Relaxed structures from a DFT study of interstitial H in amorphous In2O3

They can include metastable forms and reference structures, such as a clean host or a free molecule. Learned potentials proposed many of the starting structures, and made any amorphous part.

A periodic cell (HIn72O108, charge +1), relaxed in HSE06:
181
Lattice="13.4333 0 0 0 13.4333 0 0 0 13.4333" pbc="T T T"
In 13.106 8.026 0.037
O 11.919 0.344 0.128
In 2.027 10.744 0.173
In 7.526 1.134 0.323
O 6.809 3.055 0.256
In 9.948 6.666 0.302
O 1.062 3.94 0.386
O 5.578 7.356 0.407
In 9.864 10.172 0.444
O 3.927 4.653 0.718
In 12.557 4.74 0.847
In 12.606 11.853 0.857
O 3.017 12.389 0.914
O 11.226 8.334 1.12
O 0.55 9.568 1.122
O 5.974 13.381 1.295
In 2.718 2.837 1.384
In 7.942 4.389 1.362
O 1.088 1.377 1.456
In 7.269 8.312 1.488
O 3.429 9.609 1.535
O 6.04 10.093 1.49
In 10.526 1.18 1.602
O 12.038 2.825 1.679
O 8.411 6.5 1.827
In 7.428 11.765 1.758
O 10.927 5.405 2.009
In 4.897 6.181 2.041
O 0.135 6.443 1.974
O 10.95 11.302 2.036
O 8.616 0.261 2.121
In 1.937 8.251 2.08
O 8.569 9.903 2.118
O 9.181 3.008 2.393
O 6.323 4.837 2.642
O 0.348 12.101 2.568
In 2.093 13.199 2.609
O 3.54 1.419 2.775
O 3.036 6.621 2.805
In 11.649 7.175 2.814
In 4.657 10.45 3.073
In 13.384 2.105 3.194
O 1.815 3.503 3.182
In 5.271 0.382 3.336
O 11.716 0.701 3.287
O 6.32 7.605 3.343
O 6.424 2.095 3.442
In 1.336 5.503 3.425
In 10.158 10.017 3.485
In 10.692 3.878 3.603
O 6.288 11.885 3.579
O 3.572 12.149 3.819
In 8.343 1.534 3.902
O 10.013 7.94 3.964
O 1.385 8.79 4.033
In 8.168 6.737 4.066
In 12.386 12.381 4.097
O 12.67 3.768 4.322
O 1.197 0.87 4.451
In 6.05 3.934 4.489
In 2.975 2.329 4.626
O 12.506 6.995 4.627
O 11.926 10.445 4.583
O 9.566 5.235 4.831
O 4.646 9.375 4.85
O 9.987 2.317 4.907
O 9.032 10.869 4.947
O 4.123 4.033 5.166
In 13.034 8.899 5.229
O 4.549 0.947 5.424
O 1.462 5.54 5.402
In 7.225 11.732 5.437
O 7.798 0.252 5.465
O 6.793 5.721 5.496
In 5.849 7.781 5.606
In 2.73 8.844 5.566
O 7.205 2.947 5.937
In 10.799 6.657 5.867
O 7.981 8.048 5.918
In 3.609 12.318 5.939
O 12.354 13.079 6.154
In 0.159 4.121 6.264
O 1.944 2.754 6.43
In 10.887 1.512 6.512
In 3.178 5.269 6.539
O 3.806 7.293 6.53
In 9.335 9.624 6.545
In 0.635 0.805 6.599
O 2.449 10.662 6.554
In 6.375 1.154 6.668
In 8.423 4.358 6.677
O 11.184 8.531 6.723
O 5.506 12.049 6.69
O 0.825 8.526 6.816
O 12.223 5.532 6.983
O 12.7 2.379 7.115
O 2.477 0.055 7.217
O 7.761 10.941 7.349
O 9.5 5.991 7.507
In 3.22 1.85 7.826
O 9.878 3.116 7.793
O 5.998 8.114 7.844
O 1.455 5.237 7.902
In 0.325 6.927 8.036
O 10.336 0.252 8.075
In 7.72 7.013 8.135
O 10.409 10.904 8.064
O 5.207 2.107 8.168
In 1.501 10.071 8.324
In 12.01 12.263 8.308
In 5.958 10.726 8.352
O 7.554 0.672 8.505
In 11.018 4.788 8.529
O 4.024 5.135 8.534
O 8.999 8.657 8.528
O 7.295 4.894 8.61
In 4.105 7.787 8.719
O 0.137 0.299 8.757
In 11.219 8.882 8.849
In 8.85 12.129 8.756
H 8.526 9.442 8.874
O 12.891 10.285 8.903
O 1.968 8.113 9.112
O 4.243 9.903 9.07
In 9.307 1.664 9.341
In 5.551 4.024 9.326
O 12.16 6.992 9.333
O 2.126 2.601 9.401
O 12.808 4.108 9.531
In 12.984 2.093 9.645
In 2.231 4.73 9.732
O 5.606 12.306 9.781
O 1.898 11.349 9.867
In 6.121 0.89 10.019
O 7.782 10.569 10.008
O 7.732 7.043 10.41
O 10.341 4.98 10.508
O 12.138 12.406 10.506
O 11.072 1.711 10.608
In 3.833 11.341 10.622
O 8.962 13.081 10.63
O 5.041 2.507 10.721
O 8.383 2.922 10.715
O 3.972 7.158 10.735
In 8.215 5.016 10.752
O 10.561 9.248 10.796
In 0.887 12.866 10.801
In 12.431 5.57 11.009
O 1.13 5.95 11.083
In 8.48 8.886 11.136
In 12.351 10.426 11.184
In 2.849 1.975 11.281
O 6.104 4.999 11.34
In 2.037 8.063 11.252
O 3.126 13.33 11.329
O 0.686 1.47 11.459
O 3.145 4.113 11.537
In 5.829 7.05 11.645
O 0.086 8.805 11.614
In 7.102 11.832 11.575
In 10.675 13.276 11.831
O 6.381 9.018 11.85
In 10.148 3.181 11.976
O 6.456 0.403 12.061
O 3.094 9.754 12.074
O 5.126 11.46 12.368
O 12.119 3.642 12.486
In 5.125 3.59 12.636
O 0.486 11.705 12.579
O 11.184 11.24 12.749
O 9.03 4.907 12.941
In 2.263 5.385 12.937
O 11.969 6.342 12.89
O 9.537 1.457 13.128
O 3.794 1.938 13.219
O 8.834 8.389 13.161
In 4.48 13.319 13.183
In 13.254 1.989 13.315
In 4.89 9.537 13.258
O 8.288 11.577 13.273
O 1.855 7.354 13.37

A periodic cell (HIn72O108, charge -1), relaxed in r2SCAN:
181
Lattice="13.4333 0 0 0 13.4333 0 0 0 13.4333" pbc="T T T"
In 13.127 8.05 0.101
In 9.773 10.032 0.14
In 2.063 10.803 0.127
O 11.972 0.271 0.171
In 9.939 6.699 0.207
In 7.57 1.157 0.307
O 6.846 3.075 0.263
O 5.579 7.379 0.361
O 3.974 4.665 0.786
In 12.496 4.707 0.836
In 12.65 11.721 0.925
O 3.024 12.441 0.91
O 11.141 8.433 1.035
O 1.117 4.629 1.123
O 0.488 9.756 1.088
O 6.029 13.378 1.272
In 2.718 2.854 1.418
In 7.988 4.398 1.367
In 7.297 8.321 1.406
O 6.088 10.117 1.425
O 1.107 1.389 1.524
O 3.438 9.643 1.515
In 10.59 1.073 1.649
O 12.076 2.764 1.622
In 7.503 11.781 1.73
O 8.452 6.528 1.772
O 10.977 5.44 2.039
O 8.673 9.929 1.962
O 8.632 0.272 2.146
In 4.917 6.243 2.064
O 0.135 6.973 2.051
In 1.882 8.36 2.138
O 11.004 11.667 2.305
O 9.219 3.004 2.419
O 0.346 12.185 2.626
O 6.403 4.917 2.662
In 2.128 13.197 2.656
O 3.583 1.403 2.772
O 3.06 6.719 2.836
In 11.597 7.283 2.804
In 4.717 10.431 3.05
In 13.423 2.122 3.227
In 1.359 5.472 3.218
In 5.322 0.382 3.305
O 1.865 3.422 3.302
O 6.323 7.699 3.269
O 6.454 2.133 3.4
In 10.152 10.078 3.442
O 11.638 0.89 3.506
In 10.703 3.901 3.616
O 6.343 11.87 3.551
O 3.621 12.123 3.818
In 8.366 1.573 3.921
O 9.949 7.984 3.923
In 8.124 6.741 4.026
In 12.251 12.392 4.041
O 1.387 8.999 4.059
O 12.678 3.815 4.28
O 1.251 0.86 4.504
In 6.062 3.953 4.487
O 12.456 6.999 4.632
O 11.905 10.42 4.589
In 3.031 2.292 4.681
O 9.525 5.261 4.778
O 4.706 9.427 4.887
O 9.004 10.758 4.974
O 9.856 2.523 5.103
O 4.142 4.037 5.16
O 1.466 5.566 5.263
In 13.02 8.895 5.254
O 4.602 0.916 5.375
O 6.703 5.778 5.44
In 7.248 11.716 5.429
O 7.858 0.248 5.46
In 5.846 7.783 5.645
In 2.753 8.89 5.558
In 10.772 6.669 5.859
In 3.645 12.339 5.948
O 7.131 2.935 5.978
O 8.007 7.981 5.958
O 12.303 13.08 6.137
In 0.201 4.15 6.208
In 10.916 1.462 6.494
O 1.982 2.8 6.478
In 3.155 5.289 6.478
O 3.8 7.317 6.519
In 0.646 0.768 6.583
In 8.583 4.165 6.621
O 2.458 10.706 6.559
In 6.363 1.08 6.686
O 11.225 8.517 6.745
In 9.294 9.563 6.675
O 5.553 12.134 6.722
O 0.871 8.518 6.807
O 12.255 5.539 6.965
O 12.731 2.387 7.083
O 2.519 0.086 7.247
O 7.749 10.93 7.332
O 9.541 5.864 7.45
O 9.961 3.048 7.878
O 1.487 5.263 7.882
O 6.022 8.105 7.868
In 3.164 1.89 7.956
In 0.299 6.929 8.017
O 10.322 0.214 8.071
In 7.786 6.962 8.081
O 10.403 10.869 8.097
O 5.186 2.105 8.159
In 1.518 10.039 8.315
In 11.997 12.216 8.287
In 5.979 10.691 8.386
O 7.537 0.655 8.523
In 11.064 4.79 8.541
O 4.056 5.201 8.512
O 7.355 4.82 8.583
O 9.07 8.515 8.634
O 0.121 0.258 8.689
In 4.116 7.75 8.719
In 8.838 12.104 8.761
In 11.171 8.84 8.911
O 12.898 10.236 8.919
O 4.203 9.894 9.032
O 1.955 8.074 9.123
In 5.57 4.035 9.297
In 9.308 1.611 9.387
O 12.151 6.957 9.36
O 2.066 2.679 9.502
O 12.847 4.129 9.519
In 12.982 2.097 9.572
O 5.516 12.352 9.736
In 2.286 4.822 9.763
O 1.903 11.344 9.834
In 6.035 0.924 9.997
O 7.671 10.699 9.977
O 7.676 6.962 10.377
O 10.366 4.963 10.536
O 12.095 12.379 10.486
O 11.098 1.708 10.621
In 3.826 11.379 10.601
O 8.993 13.094 10.645
O 4.98 2.55 10.71
In 8.226 4.966 10.724
O 3.949 7.123 10.744
In 0.875 12.848 10.731
O 8.395 2.878 10.773
In 8.441 8.888 10.755
O 10.552 9.312 10.906
In 12.463 5.564 11.036
O 1.137 5.953 11.162
In 12.398 10.429 11.205
O 0.547 1.361 11.345
O 6.13 4.981 11.341
In 2.039 8.075 11.262
O 3.101 13.402 11.338
In 2.69 2.066 11.457
O 3.204 4.232 11.595
In 5.85 7.046 11.612
O 0.064 8.755 11.622
In 7.087 11.889 11.574
O 6.313 9.056 11.69
In 10.701 13.26 11.867
O 6.461 0.455 12.042
In 10.212 3.172 11.984
O 3.101 9.795 12.024
O 5.121 11.496 12.368
O 12.245 3.645 12.459
O 0.489 11.707 12.517
In 5.145 3.61 12.638
O 11.232 11.217 12.844
H 1.526 2.891 12.948
O 11.968 6.353 12.916
O 9.098 4.86 12.957
In 2.304 5.466 13.04
O 8.701 8.309 12.96
O 9.604 1.44 13.156
In 4.9 9.533 13.202
O 8.342 11.644 13.219
In 4.498 13.362 13.172
In 13.301 1.88 13.294
O 3.893 1.964 13.281
O 1.919 7.476 13.385

A periodic cell (HIn72O108, charge -1), relaxed in HSE06:
181
Lattice="13.4333 0 0 0 13.4333 0 0 0 13.4333" pbc="T T T"
O 11.948 0.266 0.148
In 13.156 8.022 0.091
In 2.062 10.786 0.129
O 6.861 3.087 0.242
In 9.948 6.754 0.205
In 7.565 1.164 0.323
O 5.594 7.378 0.377
In 9.856 10.154 0.403
O 3.951 4.648 0.762
In 12.471 4.686 0.809
In 12.647 11.716 0.872
O 3.026 12.417 0.918
O 1.086 4.619 1.093
O 11.186 8.376 1.055
O 0.513 9.722 1.071
In 7.991 4.42 1.344
O 6.017 13.392 1.291
In 2.713 2.82 1.395
In 7.294 8.331 1.422
O 1.101 1.367 1.506
O 3.423 9.633 1.529
O 6.046 10.114 1.458
In 10.568 1.14 1.603
O 12.078 2.748 1.601
O 8.459 6.528 1.764
In 7.448 11.78 1.767
In 4.92 6.23 2.04
O 8.642 0.285 2.14
O 11.014 5.427 2.064
O 0.179 6.974 2.079
O 8.575 9.919 2.096
O 10.946 11.317 2.073
In 1.876 8.366 2.163
O 9.21 3.041 2.4
O 6.371 4.885 2.626
O 0.339 12.141 2.585
In 2.115 13.179 2.645
O 3.566 1.378 2.775
O 3.072 6.714 2.803
In 11.635 7.261 2.811
In 4.683 10.429 3.071
In 13.404 2.093 3.197
In 1.405 5.452 3.167
In 5.31 0.389 3.326
O 11.691 0.74 3.347
O 1.871 3.404 3.26
O 6.346 7.646 3.283
O 6.449 2.121 3.405
In 10.117 10.04 3.526
In 10.682 3.912 3.631
O 6.306 11.882 3.581
O 3.579 12.105 3.84
In 8.359 1.564 3.903
O 9.97 7.959 3.923
In 8.152 6.752 4.034
O 1.395 9.009 4.086
In 12.354 12.381 4.08
O 12.656 3.749 4.273
O 1.212 0.843 4.481
In 6.061 3.945 4.46
O 11.914 10.451 4.579
In 3.015 2.294 4.662
O 12.446 7.035 4.657
O 9.538 5.261 4.818
O 4.695 9.365 4.863
O 9.954 2.377 4.96
O 9.001 10.793 5.034
O 4.152 4.022 5.165
O 1.472 5.513 5.215
In 13.021 8.916 5.253
O 7.797 0.266 5.449
O 4.589 0.928 5.381
O 6.764 5.733 5.442
In 7.234 11.74 5.453
In 2.758 8.884 5.577
In 5.857 7.748 5.652
O 7.18 2.947 5.939
In 10.768 6.684 5.877
O 7.99 8.008 5.948
In 3.624 12.343 5.954
O 12.331 13.085 6.136
In 0.176 4.154 6.17
In 10.894 1.502 6.513
O 1.966 2.782 6.455
In 3.14 5.278 6.465
O 3.781 7.297 6.518
In 0.634 0.806 6.582
O 2.494 10.68 6.6
In 6.365 1.139 6.685
In 8.434 4.318 6.684
O 11.182 8.548 6.728
In 9.246 9.585 6.721
O 5.523 12.114 6.707
O 0.844 8.522 6.814
O 12.237 5.531 6.957
O 12.71 2.407 7.062
O 2.5 0.105 7.217
O 7.735 10.986 7.378
O 9.527 5.922 7.49
O 9.887 3.085 7.815
O 6 7.996 7.845
In 3.175 1.895 7.923
O 1.47 5.259 7.854
In 0.31 6.924 8.011
O 10.325 0.244 8.068
O 10.403 10.905 8.1
O 5.182 2.118 8.16
In 7.796 7.02 8.174
In 1.492 10.047 8.323
In 11.999 12.241 8.279
In 5.972 10.807 8.415
O 7.532 0.683 8.534
In 11.048 4.757 8.511
O 4.015 5.126 8.501
O 7.318 4.873 8.612
O 0.11 0.284 8.68
In 4.118 7.785 8.719
O 9.048 8.58 8.655
In 8.859 12.111 8.807
In 11.174 8.842 8.87
O 12.894 10.257 8.89
O 1.977 8.104 9.119
O 4.289 9.899 9.085
In 5.551 4.054 9.326
O 12.177 6.976 9.335
In 9.304 1.637 9.366
O 2.092 2.646 9.492
O 12.823 4.109 9.512
In 12.979 2.087 9.596
In 2.259 4.777 9.733
O 1.929 11.364 9.818
O 5.486 12.397 9.752
In 6.064 0.933 10.02
O 7.69 10.731 10.048
O 7.729 7.002 10.446
O 10.373 4.968 10.504
O 12.128 12.372 10.47
O 11.09 1.712 10.601
In 3.83 11.382 10.623
O 9.013 13.123 10.65
O 5.028 2.558 10.721
O 8.42 2.918 10.747
O 3.981 7.149 10.726
In 0.875 12.833 10.735
In 8.236 4.995 10.762
In 8.499 8.936 10.849
O 10.605 9.262 10.836
In 12.453 5.581 10.999
O 1.133 5.93 11.113
In 12.379 10.403 11.181
O 0.554 1.346 11.345
In 2.055 8.062 11.259
O 6.131 5.009 11.353
O 3.099 13.395 11.369
In 2.701 2.049 11.452
O 3.193 4.209 11.57
In 5.859 7.072 11.621
O 0.097 8.775 11.632
In 7.108 11.887 11.647
O 6.351 9.056 11.77
In 10.725 13.256 11.838
In 10.212 3.179 11.962
O 3.114 9.79 12.039
O 6.481 0.444 12.059
O 5.128 11.5 12.379
O 12.232 3.616 12.451
O 0.502 11.704 12.524
In 5.145 3.616 12.64
O 11.213 11.221 12.759
H 1.536 2.876 12.945
O 9.116 4.908 12.942
O 11.981 6.338 12.897
In 2.279 5.424 13.009
O 8.789 8.438 13.037
O 9.587 1.474 13.143
In 4.901 9.543 13.223
In 4.492 13.353 13.189
In 13.295 1.861 13.285
O 3.906 1.956 13.273
O 1.916 7.429 13.346
O 8.334 11.66 13.304

A periodic cell (HIn72O108, charge -1), relaxed in r2SCAN:
181
Lattice="13.4333 0 0 0 13.4333 0 0 0 13.4333" pbc="T T T"
In 13.104 8.033 0.039
O 11.935 0.357 0.157
In 9.932 6.719 0.206
In 9.726 10.123 0.215
In 2.02 10.772 0.23
O 6.851 3.086 0.255
In 7.534 1.156 0.428
O 1.101 3.933 0.358
O 5.574 7.387 0.437
O 3.933 4.681 0.747
In 12.585 4.775 0.844
In 12.575 11.836 0.918
O 11.173 8.407 1.055
O 3.058 12.343 1.055
O 0.521 9.573 1.154
O 5.977 13.387 1.327
In 2.738 2.841 1.396
In 8 4.431 1.356
O 1.127 1.369 1.454
In 7.278 8.325 1.473
O 3.439 9.58 1.542
O 6.074 10.111 1.491
In 10.547 1.159 1.66
O 12.069 2.865 1.686
O 8.452 6.554 1.798
In 7.458 11.788 1.766
O 0.114 6.481 1.945
O 10.919 5.432 1.975
O 8.651 9.934 2.019
In 4.885 6.24 2.107
In 1.924 8.23 2.086
O 8.619 0.284 2.187
O 10.984 11.597 2.292
O 9.197 3.019 2.399
O 6.367 4.901 2.606
O 0.374 12.09 2.594
In 2.099 13.211 2.69
O 3.579 1.434 2.778
O 3 6.605 2.845
In 11.6 7.233 2.771
In 4.665 10.467 3.068
In 0.011 2.155 3.211
O 1.814 3.518 3.185
O 11.782 0.806 3.346
In 5.304 0.366 3.392
O 6.42 2.125 3.357
O 6.339 7.65 3.352
In 1.234 5.513 3.484
In 10.139 10.074 3.499
In 10.748 3.898 3.571
O 6.327 11.868 3.595
O 3.599 12.157 3.851
In 8.328 1.613 3.99
O 9.996 7.974 3.955
O 1.364 8.799 4.025
In 12.295 12.364 4.036
In 8.175 6.753 4.065
O 12.746 3.873 4.309
In 6.066 3.961 4.437
O 1.265 0.9 4.471
O 12.537 6.993 4.556
O 11.909 10.425 4.621
In 3.042 2.338 4.661
O 9.594 5.257 4.779
O 4.623 9.359 4.823
O 10.068 2.34 4.895
O 4.1 4.158 4.943
O 8.982 10.8 5.011
In 13.036 8.901 5.273
O 4.617 0.909 5.437
O 7.725 0.287 5.526
O 1.502 5.593 5.451
O 6.793 5.73 5.484
In 7.199 11.739 5.514
In 5.847 7.812 5.641
In 2.723 8.806 5.559
O 7.39 2.961 5.737
In 10.855 6.67 5.836
O 7.983 8.032 5.977
In 3.606 12.261 5.973
O 12.361 13.088 6.135
In 0.246 4.101 6.308
In 10.95 1.47 6.482
O 2.02 2.767 6.459
In 3.258 5.221 6.528
O 3.861 7.278 6.503
O 2.345 10.654 6.503
In 0.691 0.776 6.601
In 8.482 4.399 6.636
In 6.378 1.362 6.73
O 11.245 8.533 6.721
In 9.31 9.616 6.705
O 5.442 11.784 6.693
O 0.873 8.467 6.822
O 12.297 5.54 6.958
O 12.756 2.358 7.135
O 2.517 0.043 7.241
O 9.597 5.994 7.447
O 7.765 10.984 7.421
O 5.048 2.824 7.557
O 9.934 3.116 7.763
O 1.516 5.178 7.91
O 6.016 8.227 7.917
O 10.317 0.206 8.035
In 3.3 1.804 7.954
In 0.35 6.873 8.041
In 7.807 7.096 8.116
O 10.457 10.884 8.12
In 12.051 12.22 8.301
In 1.574 10.006 8.352
In 5.925 10.585 8.427
In 11.051 4.819 8.513
O 7.401 4.992 8.532
O 7.421 0.983 8.577
O 4.075 5.41 8.573
O 9.106 8.596 8.663
O 0.15 0.248 8.761
In 4.103 7.686 8.759
In 8.88 12.061 8.831
In 11.221 8.821 8.904
O 12.919 10.228 8.938
O 4.047 9.815 9.036
O 1.931 8.002 9.149
In 5.602 4.133 9.169
In 9.386 1.661 9.283
O 1.996 2.612 9.415
O 12.166 6.922 9.356
O 12.818 4.123 9.502
In 13.069 2.108 9.598
H 4.662 0.093 9.701
O 4.375 1.079 9.725
In 2.302 4.715 9.742
O 5.468 12.192 9.8
O 1.844 11.331 9.889
O 7.738 10.712 10.075
In 6.462 1.716 10.332
O 7.672 7.018 10.413
O 10.33 4.94 10.506
O 12.085 12.396 10.53
O 11.115 1.733 10.602
O 8.948 13.209 10.601
O 8.388 2.887 10.728
In 8.213 5.024 10.742
In 3.773 11.282 10.674
In 8.476 8.921 10.829
O 3.93 7.091 10.854
O 10.605 9.256 10.913
In 0.825 12.825 10.856
In 12.456 5.524 11.026
O 1.173 5.86 11.124
In 2.828 1.806 11.226
In 12.37 10.421 11.217
In 2.049 8.054 11.282
O 6.135 5.005 11.422
O 0.657 1.452 11.469
O 3.306 3.972 11.473
In 6.977 12 11.515
O 0.086 8.759 11.598
O 2.906 13.153 11.626
In 5.849 7.069 11.68
O 6.271 9.071 11.725
In 10.649 13.31 11.864
In 10.183 3.182 11.982
O 6.413 0.581 12.087
O 3.066 9.765 12.115
O 12.158 3.672 12.476
O 5.113 11.511 12.452
O 0.421 11.637 12.618
In 5.134 3.671 12.719
O 11.162 11.269 12.829
O 9.054 4.906 12.923
In 2.328 5.363 12.893
O 11.959 6.361 12.873
O 8.715 8.368 13.005
O 9.548 1.47 13.159
O 3.854 1.957 13.161
O 8.252 11.706 13.226
In 13.274 2 13.33
In 4.901 9.549 13.256
In 4.434 13.32 13.267
O 1.858 7.333 13.386

A periodic cell (HIn72O108, charge -1), relaxed in HSE06:
181
Lattice="13.4333 0 0 0 13.4333 0 0 0 13.4333" pbc="T T T"
In 13.117 8.012 0.025
O 11.911 0.383 0.126
O 6.853 3.062 0.247
In 9.947 6.757 0.238
In 1.989 10.748 0.234
In 7.533 1.12 0.382
O 1.092 3.908 0.364
In 9.76 10.269 0.384
O 5.585 7.408 0.457
O 3.914 4.659 0.746
In 12.573 4.76 0.854
In 12.527 11.89 0.876
O 3.013 12.343 1.023
O 11.23 8.33 1.082
O 0.553 9.509 1.152
In 7.999 4.43 1.329
O 5.949 13.412 1.331
O 1.113 1.356 1.446
In 2.729 2.808 1.384
In 7.279 8.349 1.48
O 6.028 10.124 1.52
In 10.517 1.22 1.63
O 3.42 9.587 1.556
O 12.06 2.844 1.685
O 8.442 6.554 1.784
In 7.395 11.797 1.8
O 10.939 5.418 2.012
O 0.148 6.407 1.986
O 10.88 11.289 2.002
In 4.915 6.239 2.079
In 1.934 8.219 2.098
O 8.555 9.939 2.116
O 8.612 0.313 2.183
O 9.189 3.05 2.409
O 0.352 12.058 2.545
O 6.354 4.874 2.575
In 2.081 13.19 2.664
O 3.554 1.41 2.79
O 3.044 6.609 2.825
In 11.638 7.208 2.792
In 4.642 10.462 3.091
O 11.79 0.661 3.222
In 13.406 2.109 3.196
O 1.811 3.467 3.18
O 6.364 7.63 3.349
In 5.292 0.377 3.404
O 6.4 2.125 3.41
In 1.35 5.472 3.44
In 10.114 10.072 3.537
In 10.724 3.909 3.601
O 6.301 11.895 3.627
O 3.56 12.138 3.847
O 10.001 7.977 3.947
In 8.319 1.61 3.973
O 1.364 8.779 4.037
In 8.195 6.778 4.061
In 12.479 12.401 4.136
O 12.703 3.772 4.33
O 1.189 0.826 4.447
In 6.064 3.982 4.424
O 11.941 10.47 4.544
O 12.512 7.029 4.594
In 3.032 2.317 4.659
O 10.106 2.244 4.827
O 9.595 5.276 4.805
O 4.593 9.288 4.785
O 4.099 4.13 4.964
O 8.984 10.824 5.059
In 13.027 8.928 5.266
O 4.604 0.895 5.448
O 1.509 5.535 5.413
O 7.681 0.321 5.53
O 6.791 5.748 5.46
In 7.206 11.774 5.544
In 5.848 7.8 5.628
In 2.711 8.796 5.571
O 7.413 3.018 5.729
In 10.849 6.69 5.859
O 7.96 8.053 5.995
In 3.584 12.252 5.959
O 12.416 13.077 6.166
In 0.223 4.093 6.273
O 1.984 2.708 6.432
In 10.926 1.524 6.509
In 3.254 5.219 6.526
O 3.858 7.265 6.506
O 2.337 10.637 6.507
In 0.696 0.808 6.63
O 5.402 11.644 6.606
In 6.386 1.449 6.718
In 8.436 4.473 6.665
O 11.223 8.574 6.694
In 9.277 9.639 6.743
O 0.851 8.46 6.816
O 12.287 5.529 6.951
O 12.738 2.372 7.129
O 2.522 0.04 7.225
O 5.018 2.852 7.538
O 9.59 6.024 7.469
O 7.741 11.03 7.49
O 9.908 3.148 7.75
In 3.311 1.788 7.939
O 1.517 5.158 7.885
O 6.001 8.243 7.93
O 10.33 0.234 8.022
In 0.366 6.855 8.025
O 10.477 10.91 8.113
In 7.807 7.149 8.167
In 12.067 12.245 8.3
In 1.585 9.998 8.365
In 5.858 10.551 8.362
In 11.047 4.823 8.51
O 7.359 5.062 8.547
O 7.39 1.1 8.569
O 4.061 5.401 8.58
O 9.126 8.628 8.664
O 0.161 0.285 8.759
In 4.088 7.675 8.755
In 11.26 8.822 8.858
O 12.936 10.246 8.907
In 8.918 12.02 8.901
O 3.995 9.796 9.013
O 1.921 7.985 9.15
In 5.593 4.128 9.174
In 9.37 1.671 9.272
O 12.192 6.915 9.328
O 2.041 2.61 9.406
O 12.804 4.113 9.51
In 13.056 2.108 9.62
H 4.656 0.079 9.683
O 4.399 1.046 9.691
In 2.299 4.701 9.726
O 5.501 12.072 9.803
O 1.853 11.341 9.889
O 7.912 10.722 10.233
In 6.461 1.753 10.35
O 10.331 4.961 10.497
O 7.721 7.064 10.46
O 12.134 12.405 10.503
O 11.116 1.752 10.588
O 8.986 13.28 10.558
O 8.407 2.929 10.721
In 3.769 11.259 10.678
In 8.211 5.054 10.777
O 3.964 7.136 10.838
In 8.606 8.922 10.906
O 10.714 9.173 10.855
In 0.842 12.826 10.864
In 12.454 5.532 11.013
O 1.18 5.835 11.104
In 2.847 1.81 11.211
In 12.374 10.421 11.198
In 2.062 8.037 11.285
O 0.672 1.457 11.465
O 3.308 3.974 11.471
O 6.173 5.078 11.522
O 0.129 8.793 11.62
In 6.943 11.935 11.562
O 2.916 13.171 11.6
In 5.866 7.125 11.691
O 6.277 9.108 11.805
In 10.672 13.326 11.816
In 10.185 3.197 11.965
O 6.425 0.549 12.05
O 3.057 9.761 12.127
O 12.149 3.659 12.49
O 5.073 11.52 12.468
O 0.408 11.644 12.633
In 5.141 3.692 12.724
O 11.113 11.312 12.708
O 9.084 4.938 12.933
In 2.307 5.325 12.886
O 11.984 6.337 12.871
O 9.538 1.5 13.146
O 8.813 8.476 13.065
O 3.857 1.957 13.151
In 13.272 2 13.32
In 4.874 9.563 13.289
O 8.21 11.773 13.3
In 4.41 13.321 13.273
O 1.859 7.288 13.37
